Relaxed structures: R-3c LaCuO3(01-12) on P212121 BaSiO3(001)

4 cells of LaCuO3(01-12) on 5 of BaSiO3(001), with [01-1-1] along [010]; the film is strained by +4.4% and +3.2% in the plane and −2.8% along its normal. The learned potential PET-MAD placed the film on the substrate, for up to three pairs of terminations. DFT then relaxed up to 6 Å on each side of the interface, with the rest of the substrate held and the rest of the film rigid, and the same atoms of each slab alone.

The interface (30 Ba, 24 Cu, 24 La, 162 O and 30 Si atoms), relaxed in r2SCAN+rVV10:
270
Lattice="0 5.5765 0 -22.8471 0 0 0 0 40.96" pbc="T T F"
O -19.374 2.272 6.532
O -14.805 2.272 6.532
O -10.235 2.272 6.532
O -5.666 2.272 6.532
O -1.097 2.272 6.532
Ba -21.589 3.793 6.822
Ba -17.02 3.793 6.822
Ba -12.45 3.793 6.822
Ba -7.881 3.793 6.822
Ba -3.311 3.793 6.822
O -19.38 5.154 7.319
O -14.811 5.154 7.319
O -10.241 5.154 7.319
O -5.672 5.154 7.319
O -1.102 5.154 7.319
Si -19.076 1.128 7.588
Si -14.507 1.128 7.588
Si -9.937 1.128 7.588
Si -5.368 1.128 7.588
Si -0.798 1.128 7.588
O -22.007 1.173 7.969
O -17.437 1.173 7.969
O -12.868 1.173 7.969
O -8.299 1.173 7.969
O -3.729 1.173 7.969
O -19.721 1.515 9.098
O -15.151 1.515 9.098
O -10.582 1.515 9.098
O -6.013 1.515 9.098
O -1.443 1.515 9.098
Si -21.345 1.656 9.417
Si -16.775 1.656 9.417
Si -12.206 1.656 9.417
Si -7.636 1.656 9.417
Si -3.067 1.656 9.417
O -21.642 3.227 9.606
O -17.072 3.227 9.606
O -12.503 3.227 9.606
O -7.934 3.227 9.606
O -3.364 3.227 9.606
Ba -19.302 4.535 10.272
Ba -14.733 4.535 10.272
Ba -10.164 4.535 10.272
Ba -5.594 4.535 10.272
Ba -1.025 4.535 10.272
O -21.688 0.664 10.621
O -17.119 0.664 10.621
O -12.549 0.664 10.621
O -7.98 0.664 10.621
O -3.41 0.664 10.621
O -19.436 3.43 12.656
O -14.866 3.43 12.656
O -10.297 3.43 12.656
O -5.727 3.43 12.656
O -1.158 3.43 12.656
Ba -21.793 1.756 12.979
Ba -17.224 1.756 12.979
Ba -12.654 1.756 12.979
Ba -8.085 1.756 12.979
Ba -3.515 1.756 12.979
O -19.449 0.448 13.566
O -14.879 0.448 13.566
O -10.31 0.448 13.566
O -5.74 0.448 13.566
O -1.171 0.448 13.566
Si -19.749 4.471 13.83
Si -15.179 4.471 13.83
Si -10.61 4.471 13.83
Si -6.04 4.471 13.83
Si -1.471 4.471 13.83
O -21.371 4.358 14.198
O -16.802 4.358 14.198
O -12.232 4.358 14.198
O -7.663 4.358 14.198
O -3.093 4.358 14.198
O -19.086 4.007 15.287
O -14.517 4.007 15.287
O -9.948 4.007 15.287
O -5.378 4.007 15.287
O -0.809 4.007 15.287
Si -22.034 3.893 15.656
Si -17.464 3.893 15.656
Si -12.895 3.893 15.656
Si -8.325 3.893 15.656
Si -3.756 3.893 15.656
O -21.733 2.341 15.92
O -17.164 2.341 15.92
O -12.595 2.341 15.92
O -8.025 2.341 15.92
O -3.456 2.341 15.92
Ba -19.508 1.032 16.507
Ba -14.939 1.032 16.507
Ba -10.37 1.032 16.507
Ba -5.8 1.032 16.507
Ba -1.231 1.032 16.507
O -21.72 4.935 16.83
O -17.151 4.935 16.83
O -12.582 4.935 16.83
O -8.012 4.935 16.83
O -3.443 4.935 16.83
O -14.843 2.038 18.948
O -19.338 2.171 18.856
O -5.816 2.232 18.859
O -1.168 2.264 18.854
O -10.049 2.076 18.98
Ba -17.031 3.722 19.135
Ba -21.615 3.872 19.122
Ba -12.491 3.7 19.172
Ba -7.946 3.812 19.185
Ba -3.24 3.961 19.184
O -19.435 5.104 19.469
O -10.345 5.048 19.643
O -5.552 5.213 19.605
O -14.798 4.981 19.668
O -0.988 5.27 19.654
Si -19.069 1.009 19.919
Si -5.382 1.181 19.979
Si -0.81 1.234 20.028
Si -14.541 0.931 20.061
Si -9.934 0.943 20.102
O -17.458 0.965 20.315
O -3.817 1.581 20.395
O -12.934 1.034 20.477
O -22.107 1.641 20.475
O -8.365 0.728 20.657
O -19.741 1.388 21.391
O -10.653 1.379 21.542
O -6.04 1.452 21.473
O -1.552 1.583 21.48
O -15.254 1.213 21.553
Si -16.887 1.431 21.813
Si -21.318 1.206 21.874
Si -3.129 1.239 21.885
Si -12.255 1.635 21.869
O -17.065 3.008 21.928
Si -7.608 1.385 21.986
O -12.533 3.2 21.95
O -21.665 5.265 22.148
O -3.276 5.262 22.145
O -8.072 2.89 22.18
Ba -5.588 4.089 22.372
Ba -19.347 4.043 22.468
Ba -1 3.902 22.659
Ba -14.804 4.384 22.683
Ba -10.112 4.451 22.772
O -17.427 0.373 22.909
O -21.516 2.39 22.956
O -3.526 2.385 22.96
O -7.61 0.25 23.145
O -12.696 0.647 23.075
O -10.551 0.753 24.715
Cu -17.981 0.106 24.834
Cu -12.4 0.634 24.895
Cu -21.201 2.579 24.881
Cu -3.808 2.62 24.885
O -11.118 3.402 24.924
O -16.752 4.096 24.927
O -5.623 4.305 24.873
Cu -6.931 0.073 24.971
O -19.56 1.236 25.037
O -5.264 1.442 25.025
O -19.816 3.935 24.983
O -22.655 4.141 25.025
Cu -9.638 2.363 25.093
O -22.557 1.263 25.225
Cu -15.416 2.752 25.163
O -8.539 3.857 25.242
O -14.127 4.087 25.234
O -2.446 4.149 25.157
Cu -1.083 5.537 25.163
O -16.7 1.468 25.297
O -2.378 1.26 25.36
O -14.068 1.429 25.41
O -8.203 1.291 25.561
La -21.005 5.416 26.523
La -18.341 2.781 26.577
La -6.681 2.829 26.611
La -4.013 5.479 26.56
O -12.175 0.144 26.679
La -1.029 2.767 26.748
O -4.148 2.896 26.74
O -18.13 5.395 26.743
O -21.224 2.78 26.796
La -12.629 2.946 26.756
La -9.709 5.296 26.766
O -6.555 5.414 26.808
La -15.471 5.508 26.75
O -10.13 2.632 27.006
O -0.737 5.349 27.036
O -15.783 2.975 27.05
O -8.411 1.172 28.623
O -19.766 1.271 28.553
O -2.643 1.292 28.571
O -14.049 1.393 28.587
O -8.198 3.991 28.556
O -19.614 4.073 28.574
O -2.459 4.069 28.609
O -13.924 4.228 28.557
Cu -12.572 0.053 28.675
Cu -21.094 2.726 28.702
Cu -3.961 2.757 28.68
Cu -18.3 5.53 28.686
Cu -6.869 5.53 28.694
Cu -9.734 2.679 28.761
Cu -15.461 2.791 28.79
Cu -1.108 5.52 28.778
O -16.91 1.354 28.937
O -5.484 1.435 28.895
O -11.136 4.218 28.89
O -5.357 4.197 28.931
O -22.603 1.409 28.975
O -22.496 4.137 29.01
O -16.827 4.206 29.038
O -11.186 1.405 29.073
La -18.312 2.758 30.465
La -12.6 2.758 30.465
La -6.888 2.758 30.465
La -1.176 2.758 30.465
La -21.09 5.535 30.463
La -15.379 5.535 30.463
La -9.667 5.535 30.463
La -3.955 5.535 30.463
O -18.668 0.01 30.621
O -12.956 0.01 30.621
O -7.244 0.01 30.621
O -1.532 0.01 30.621
O -20.733 2.84 30.62
O -15.021 2.84 30.62
O -9.309 2.84 30.62
O -3.597 2.84 30.62
O -22.271 1.298 32.233
O -16.559 1.298 32.233
O -10.848 1.298 32.233
O -5.136 1.298 32.233
O -22.834 4.085 32.244
O -17.122 4.085 32.244
O -11.41 4.085 32.244
O -5.698 4.085 32.244
Cu -21.105 2.784 32.482
Cu -15.393 2.784 32.482
Cu -9.681 2.784 32.482
Cu -3.969 2.784 32.482
Cu -18.292 5.57 32.48
Cu -12.58 5.57 32.48
Cu -6.868 5.57 32.48
Cu -1.157 5.57 32.48
O -19.403 1.487 32.749
O -13.692 1.487 32.749
O -7.98 1.487 32.749
O -2.268 1.487 32.749
O -19.986 4.27 32.772
O -14.274 4.27 32.772
O -8.562 4.27 32.772
O -2.851 4.27 32.772
La -21.28 0.172 34.075
La -15.569 0.172 34.075
La -9.857 0.172 34.075
La -4.145 0.172 34.075
La -18.119 2.955 34.077
La -12.408 2.955 34.077
La -6.696 2.955 34.077
La -0.984 2.955 34.077
O -21.519 2.634 34.437
O -15.807 2.634 34.437
O -10.095 2.634 34.437
O -4.383 2.634 34.437
O -17.882 5.437 34.434
O -12.171 5.437 34.434
O -6.459 5.437 34.434
O -0.747 5.437 34.434

The strained slab of R-3c LaCuO3(01-12) alone (24 Cu, 24 La and 72 O atoms), relaxed in r2SCAN+rVV10:
120
Lattice="0 5.5765 0 -22.8471 0 0 0 0 23.04" pbc="T T F"
Cu -21.142 2.738 6.798
Cu -15.43 2.737 6.798
Cu -9.719 2.736 6.798
Cu -4.007 2.737 6.798
Cu -18.275 5.525 6.798
Cu -12.563 5.525 6.798
Cu -6.851 5.525 6.798
Cu -1.139 5.526 6.797
O -16.831 1.348 6.88
O -11.12 1.346 6.882
O -5.407 1.349 6.882
O -22.543 1.35 6.881
O -22.588 4.138 6.892
O -16.875 4.136 6.892
O -11.163 4.135 6.891
O -5.452 4.138 6.891
O -19.694 1.334 7.013
O -13.983 1.335 7.013
O -8.271 1.334 7.014
O -2.559 1.334 7.013
O -19.724 4.122 7.018
O -14.011 4.123 7.018
O -8.3 4.122 7.018
O -2.589 4.122 7.017
La -18.251 2.734 8.421
La -12.54 2.734 8.421
La -6.828 2.735 8.421
La -1.117 2.735 8.421
La -21.166 5.529 8.421
La -15.454 5.528 8.421
La -9.743 5.526 8.421
La -4.03 5.527 8.421
O -21.367 2.736 8.738
O -15.656 2.734 8.738
O -9.944 2.737 8.738
O -4.231 2.738 8.738
O -18.052 5.555 8.738
O -12.34 5.551 8.738
O -6.629 5.551 8.738
O -0.917 5.553 8.738
O -19.789 1.29 10.43
O -14.077 1.288 10.43
O -8.365 1.288 10.429
O -2.653 1.289 10.43
O -19.633 4.078 10.41
O -13.921 4.076 10.41
O -8.209 4.077 10.411
O -2.497 4.078 10.41
Cu -21.132 2.747 10.551
Cu -15.42 2.746 10.551
Cu -9.708 2.747 10.551
Cu -3.996 2.747 10.551
Cu -18.288 5.537 10.551
Cu -12.577 5.536 10.551
Cu -6.865 5.536 10.551
Cu -1.153 5.537 10.551
O -22.609 1.395 10.802
O -16.898 1.395 10.803
O -11.186 1.395 10.801
O -5.474 1.395 10.801
O -22.525 4.183 10.786
O -16.813 4.183 10.785
O -11.102 4.183 10.786
O -5.39 4.183 10.786
La -18.323 2.754 12.275
La -12.612 2.754 12.275
La -6.9 2.754 12.275
La -1.188 2.754 12.275
La -21.102 5.531 12.273
La -15.39 5.531 12.273
La -9.679 5.531 12.273
La -3.967 5.531 12.273
O -18.68 0.005 12.431
O -12.968 0.005 12.431
O -7.256 0.005 12.431
O -1.544 0.005 12.431
O -20.744 2.835 12.43
O -15.033 2.835 12.43
O -9.321 2.835 12.43
O -3.609 2.835 12.43
O -22.283 1.294 14.043
O -16.571 1.294 14.043
O -10.86 1.294 14.043
O -5.148 1.294 14.043
O -17.134 4.081 14.053
O -11.422 4.081 14.053
O -5.71 4.081 14.053
O 0.002 4.081 14.053
Cu -21.116 2.78 14.291
Cu -15.405 2.78 14.291
Cu -9.693 2.78 14.291
Cu -3.981 2.78 14.291
Cu -18.304 5.565 14.29
Cu -12.592 5.565 14.29
Cu -6.88 5.565 14.29
Cu -1.168 5.565 14.29
O -19.415 1.483 14.559
O -13.703 1.483 14.559
O -7.992 1.483 14.559
O -2.28 1.483 14.559
O -19.998 4.265 14.582
O -14.286 4.265 14.582
O -8.574 4.265 14.582
O -2.862 4.265 14.582
La -21.292 0.167 15.885
La -15.581 0.167 15.885
La -9.869 0.167 15.885
La -4.157 0.167 15.885
La -18.131 2.95 15.886
La -12.419 2.95 15.886
La -6.707 2.95 15.886
La -0.996 2.95 15.886
O -21.531 2.629 16.247
O -15.819 2.629 16.247
O -10.107 2.629 16.247
O -4.395 2.629 16.247
O -17.894 5.433 16.244
O -12.182 5.433 16.244
O -6.471 5.433 16.244
O -0.759 5.433 16.244

The interface (30 Ba, 24 Cu, 24 La, 162 O and 30 Si atoms), relaxed in r2SCAN+rVV10:
270
Lattice="0 5.5765 0 -22.8471 0 0 0 0 43.2" pbc="T T F"
O -19.374 2.272 7.526
O -14.805 2.272 7.526
O -10.235 2.272 7.526
O -5.666 2.272 7.526
O -1.097 2.272 7.526
Ba -21.589 3.793 7.816
Ba -17.02 3.793 7.816
Ba -12.45 3.793 7.816
Ba -7.881 3.793 7.816
Ba -3.311 3.793 7.816
O -19.38 5.154 8.313
O -14.811 5.154 8.313
O -10.241 5.154 8.313
O -5.672 5.154 8.313
O -1.102 5.154 8.313
Si -19.076 1.128 8.582
Si -14.507 1.128 8.582
Si -9.937 1.128 8.582
Si -5.368 1.128 8.582
Si -0.798 1.128 8.582
O -22.007 1.173 8.963
O -17.437 1.173 8.963
O -12.868 1.173 8.963
O -8.299 1.173 8.963
O -3.729 1.173 8.963
O -19.721 1.515 10.092
O -15.151 1.515 10.092
O -10.582 1.515 10.092
O -6.013 1.515 10.092
O -1.443 1.515 10.092
Si -21.345 1.656 10.411
Si -16.775 1.656 10.411
Si -12.206 1.656 10.411
Si -7.636 1.656 10.411
Si -3.067 1.656 10.411
O -21.642 3.227 10.6
O -17.072 3.227 10.6
O -12.503 3.227 10.6
O -7.934 3.227 10.6
O -3.364 3.227 10.6
Ba -19.302 4.535 11.266
Ba -14.733 4.535 11.266
Ba -10.164 4.535 11.266
Ba -5.594 4.535 11.266
Ba -1.025 4.535 11.266
O -21.688 0.664 11.616
O -17.119 0.664 11.616
O -12.549 0.664 11.616
O -7.98 0.664 11.616
O -3.41 0.664 11.616
O -19.436 3.43 13.65
O -14.866 3.43 13.65
O -10.297 3.43 13.65
O -5.727 3.43 13.65
O -1.158 3.43 13.65
Ba -21.793 1.756 13.973
Ba -17.224 1.756 13.973
Ba -12.654 1.756 13.973
Ba -8.085 1.756 13.973
Ba -3.515 1.756 13.973
O -19.449 0.448 14.56
O -14.879 0.448 14.56
O -10.31 0.448 14.56
O -5.74 0.448 14.56
O -1.171 0.448 14.56
Si -19.749 4.471 14.824
Si -15.179 4.471 14.824
Si -10.61 4.471 14.824
Si -6.04 4.471 14.824
Si -1.471 4.471 14.824
O -21.371 4.358 15.193
O -16.802 4.358 15.193
O -12.232 4.358 15.193
O -7.663 4.358 15.193
O -3.093 4.358 15.193
O -19.086 4.007 16.282
O -14.517 4.007 16.282
O -9.948 4.007 16.282
O -5.378 4.007 16.282
O -0.809 4.007 16.282
Si -22.034 3.893 16.651
Si -17.464 3.893 16.651
Si -12.895 3.893 16.651
Si -8.325 3.893 16.651
Si -3.756 3.893 16.651
O -21.733 2.341 16.914
O -17.164 2.341 16.914
O -12.595 2.341 16.914
O -8.025 2.341 16.914
O -3.456 2.341 16.914
Ba -19.508 1.032 17.501
Ba -14.939 1.032 17.501
Ba -10.37 1.032 17.501
Ba -5.8 1.032 17.501
Ba -1.231 1.032 17.501
O -21.72 4.935 17.824
O -17.151 4.935 17.824
O -12.582 4.935 17.824
O -8.012 4.935 17.824
O -3.443 4.935 17.824
O -5.602 2.284 19.747
O -1.204 2.175 19.802
O -19.506 2.132 19.914
O -14.913 2.183 19.881
O -9.316 1.691 20.031
Ba -21.701 3.809 20.158
Ba -17.186 3.774 20.171
Ba -7.846 3.878 20.191
Ba -3.372 3.912 20.192
Ba -12.693 3.88 20.275
O -19.492 5.095 20.707
O -15.009 5.14 20.656
O -1.192 5.171 20.707
O -10.418 4.982 20.915
O -5.657 5.377 20.896
Si -19.209 1.053 21.049
Si -14.675 1.087 21.016
Si -0.905 1.139 20.984
Si -5.567 1.384 21.078
Si -9.803 0.845 21.292
O -13.059 1.037 21.396
O -22.142 1.235 21.368
O -17.603 1.14 21.462
O -4.188 1.883 21.878
O -6.737 2.056 22.051
O -10.794 1.777 22.233
O -8.619 0.413 22.423
O -1.643 1.707 22.354
O -19.891 1.378 22.546
O -15.323 1.5 22.493
Si -12.344 1.591 22.805
Si -21.512 1.648 22.854
Si -16.935 1.706 22.887
Si -3.119 1.338 23.042
O -21.609 3.246 22.971
O -17.217 3.276 22.971
O -12.865 3.087 23.061
O -3.282 5.341 23.172
Si -7.598 1.366 23.335
Ba -10.414 4.147 23.627
Ba -5.431 3.851 23.66
Ba -1.029 4.112 23.73
Ba -19.398 4.621 23.676
Ba -14.878 4.669 23.687
O -12.398 0.503 23.971
O -22.063 0.701 24.015
O -17.244 0.701 24.098
O -8.264 2.636 24.05
O -6.539 0.556 24.223
O -3.191 2.385 24.26
O -9.377 5.377 25.697
O -22.569 3.412 26.137
O -14.62 0.023 26.151
O -11.245 3.035 26.153
O -16.775 3.323 26.212
O -5.479 3.363 26.197
O -20.076 5.527 26.165
O -3.181 5.572 26.282
La -11.447 0.36 26.475
La -8.736 3.19 26.521
La -17.032 0.23 26.586
La -22.624 0.29 26.579
La -5.633 0.371 26.582
La -14.388 3.079 26.735
La -3.06 3.13 26.666
La -20.128 3.119 26.756
O -7.339 1.637 27.729
O -1.517 1.598 27.736
O -18.639 1.618 27.841
O -13.007 1.624 27.947
O -7.135 4.546 27.938
O -12.757 4.42 27.986
O -1.289 4.461 28.042
Cu -19.904 0.259 28.144
Cu -8.616 0.305 28.135
Cu -2.834 0.282 28.145
Cu -11.426 3.073 28.104
Cu -0.041 3.112 28.108
Cu -5.801 3.17 28.126
O -18.422 4.388 28.088
Cu -14.268 0.243 28.178
O -15.809 1.694 28.238
O -10.082 1.666 28.193
O -21.53 1.753 28.163
O -4.444 1.81 28.236
Cu -17.118 3.071 28.16
O -21.247 4.536 28.394
O -9.893 4.522 28.382
O -15.54 4.469 28.453
O -4.175 4.583 28.484
O -19.618 0.44 30.007
O -13.89 0.353 30.036
O -2.461 0.483 29.988
O -17.476 2.923 30.019
O -0.344 2.949 29.987
O -11.723 2.992 29.991
O -6.121 3.017 29.982
La -11.419 0.367 30.147
O -8.212 0.375 30.075
La -17.146 0.377 30.195
La -5.756 0.381 30.197
La -0.025 0.384 30.183
La -14.183 3.126 30.242
La -2.808 3.137 30.216
La -8.559 3.159 30.178
La -19.913 3.129 30.253
O -21.525 4.582 31.64
O -15.813 4.582 31.64
O -10.101 4.582 31.64
O -4.39 4.582 31.64
O -21.294 1.793 31.652
O -15.582 1.793 31.652
O -9.87 1.793 31.652
O -4.158 1.793 31.652
Cu -19.976 0.293 31.921
Cu -14.264 0.293 31.921
Cu -8.553 0.293 31.921
Cu -2.841 0.293 31.921
Cu -22.838 3.082 31.922
Cu -17.127 3.082 31.922
Cu -11.415 3.082 31.922
Cu -5.703 3.082 31.922
O -18.4 1.561 32.097
O -12.688 1.561 32.097
O -6.976 1.561 32.097
O -1.264 1.561 32.097
O -18.713 4.341 32.072
O -13.002 4.341 32.072
O -7.29 4.341 32.072
O -1.578 4.341 32.072
O -20.27 0.287 33.72
O -14.559 0.287 33.72
O -8.847 0.287 33.72
O -3.135 0.287 33.72
O -22.549 3.101 33.722
O -16.837 3.101 33.722
O -11.125 3.101 33.722
O -5.413 3.101 33.722
La -22.813 0.262 33.998
La -17.101 0.262 33.998
La -11.39 0.262 33.998
La -5.678 0.262 33.998
La -20.003 3.053 33.994
La -14.291 3.053 33.994
La -8.579 3.053 33.994
La -2.868 3.053 33.994
O -18.569 1.664 35.404
O -12.858 1.664 35.404
O -7.146 1.664 35.404
O -1.434 1.664 35.404
O -18.548 4.452 35.407
O -12.836 4.452 35.407
O -7.124 4.452 35.407
O -1.413 4.452 35.407
O -21.436 1.657 35.576
O -15.724 1.657 35.576
O -10.012 1.657 35.576
O -4.301 1.657 35.576
O -21.391 4.447 35.589
O -15.679 4.447 35.589
O -9.967 4.447 35.589
O -4.256 4.447 35.589
Cu -19.992 0.269 35.663
Cu -14.28 0.269 35.663
Cu -8.569 0.269 35.663
Cu -2.857 0.269 35.663
Cu -22.834 3.058 35.665
Cu -17.122 3.058 35.665
Cu -11.41 3.058 35.665
Cu -5.698 3.058 35.665

The strained slab of R-3c LaCuO3(01-12) alone (24 Cu, 24 La and 72 O atoms), relaxed in r2SCAN+rVV10:
120
Lattice="0 5.5765 0 -22.8471 0 0 0 0 23.04" pbc="T T F"
O -20.347 0.062 6.787
O -14.639 0.062 6.787
O -8.924 0.063 6.787
O -3.214 0.062 6.787
O -22.508 3.263 6.794
O -16.799 3.263 6.794
O -11.084 3.263 6.794
O -5.374 3.263 6.794
La -22.71 0.183 7.221
La -17 0.184 7.221
La -11.286 0.184 7.221
La -5.576 0.184 7.221
La -20.16 3.156 7.226
La -14.45 3.156 7.226
La -8.737 3.156 7.226
La -3.026 3.156 7.226
O -18.692 1.6 8.339
O -12.981 1.599 8.336
O -7.269 1.6 8.338
O -1.557 1.599 8.336
O -18.449 4.403 8.584
O -12.737 4.402 8.582
O -7.025 4.402 8.583
O -1.313 4.402 8.582
Cu -19.976 0.283 8.712
Cu -14.264 0.282 8.711
Cu -8.552 0.283 8.712
Cu -2.84 0.283 8.711
Cu -17.171 3.055 8.716
Cu -11.459 3.055 8.715
Cu -5.747 3.055 8.715
Cu -0.035 3.055 8.715
O -21.557 1.731 8.821
O -15.846 1.731 8.82
O -10.134 1.731 8.821
O -4.422 1.731 8.821
O -21.282 4.534 8.998
O -15.57 4.533 8.998
O -9.858 4.533 8.998
O -4.146 4.534 8.998
O -19.611 0.426 10.566
O -13.899 0.426 10.565
O -8.188 0.426 10.566
O -2.475 0.426 10.565
O -17.509 2.943 10.572
O -11.797 2.943 10.571
O -6.085 2.943 10.572
O -0.374 2.943 10.571
La -17.165 0.373 10.789
La -11.453 0.373 10.789
La -5.742 0.373 10.789
La -0.03 0.373 10.789
La -19.945 3.117 10.802
La -14.233 3.117 10.802
La -8.521 3.117 10.802
La -2.81 3.117 10.802
O -21.304 1.779 12.227
O -15.592 1.779 12.227
O -9.881 1.779 12.227
O -4.169 1.779 12.227
O -21.536 4.569 12.216
O -15.824 4.569 12.216
O -10.112 4.569 12.216
O -4.4 4.569 12.216
Cu -19.987 0.28 12.496
Cu -14.275 0.28 12.496
Cu -8.563 0.28 12.496
Cu -2.851 0.28 12.496
Cu -17.137 3.069 12.497
Cu -11.425 3.069 12.497
Cu -5.714 3.069 12.497
Cu -0.002 3.069 12.497
O -18.724 4.327 12.647
O -13.012 4.327 12.647
O -7.301 4.327 12.647
O -1.589 4.327 12.647
O -18.41 1.547 12.672
O -12.699 1.547 12.672
O -6.987 1.547 12.672
O -1.275 1.547 12.672
O -20.281 0.273 14.295
O -14.569 0.273 14.295
O -8.858 0.273 14.295
O -3.146 0.273 14.295
O -22.559 3.088 14.298
O -16.848 3.088 14.298
O -11.136 3.088 14.298
O -5.424 3.088 14.298
La -22.824 0.249 14.574
La -17.112 0.249 14.574
La -11.4 0.249 14.574
La -5.688 0.249 14.574
La -20.014 3.04 14.569
La -14.302 3.04 14.569
La -8.59 3.04 14.569
La -2.878 3.04 14.569
O -18.58 1.65 15.979
O -12.868 1.65 15.979
O -7.156 1.65 15.979
O -1.445 1.65 15.979
O -18.559 4.438 15.982
O -12.847 4.438 15.982
O -7.135 4.438 15.982
O -1.423 4.438 15.982
Cu -20.003 0.255 16.238
Cu -14.291 0.255 16.238
Cu -8.579 0.255 16.238
Cu -2.868 0.255 16.238
O -21.447 1.644 16.151
O -15.735 1.644 16.151
O -10.023 1.644 16.151
O -4.311 1.644 16.151
Cu -22.844 3.044 16.24
Cu -17.133 3.044 16.24
Cu -11.421 3.044 16.24
Cu -5.709 3.044 16.24
O -21.402 4.433 16.164
O -15.69 4.433 16.164
O -9.978 4.433 16.164
O -4.266 4.433 16.164
